Relaxed point defects in TiS2 (R-3m)

Each is one defect in a periodic cell, named by the atoms that it adds and removes. Nearby atoms may have rearranged, and its site needn't be the most stable one. Unless it was free, the lattice is the bulk crystal's, which may come from another functional.

W in place of one Ti atom (S32Ti15W), relaxed in HSE06:
48
Lattice="6.8203 -3.9377 -6.3034 0 7.8754 -6.3034 6.8203 3.9377 6.3034" pbc="T T T"
W 6.818 3.937 -12.598
S 6.813 0.014 -7.707
S 5.097 2.971 -7.689
S 8.527 2.971 -7.689
S 3.358 5.911 -7.686
S 6.812 5.918 -7.704
S 10.266 5.911 -7.686
Ti 6.811 1.981 -6.332
Ti 10.223 1.968 -6.298
Ti 1.724 4.899 -6.257
Ti 11.903 4.902 -6.257
Ti 5.113 4.962 -6.285
Ti 8.512 4.961 -6.286
Ti 3.264 7.874 -6.297
Ti 6.811 7.873 -6.297
Ti 10.357 7.874 -6.296
S 6.813 -2.03 -4.92
S 5.113 0.964 -4.919
S 8.512 0.965 -4.919
S 3.408 3.926 -4.888
S 6.812 3.937 -4.917
S 10.216 3.926 -4.889
S 5.087 6.888 -4.918
S 8.537 6.889 -4.919
S 1.672 6.853 -4.849
S 11.954 6.854 -4.85
S 1.672 1.017 -1.442
S 5.087 0.983 -1.371
S 8.537 0.982 -1.371
S 11.955 1.015 -1.439
S 3.409 3.945 -1.401
S 6.813 3.933 -1.372
S 10.216 3.944 -1.402
S 5.114 6.906 -1.372
S 8.512 6.906 -1.372
S 6.813 9.902 -1.369
Ti 5.112 2.908 -0.003
Ti 8.511 2.909 -0.004
Ti 1.725 2.971 -0.033
Ti 11.899 2.968 -0.036
Ti 6.812 5.89 0.042
Ti 10.223 5.904 0.007
S 3.359 1.961 1.397
S 6.813 1.953 1.414
S 10.267 1.96 1.396
S 5.097 4.9 1.399
S 8.527 4.899 1.399
S 6.812 7.856 1.417
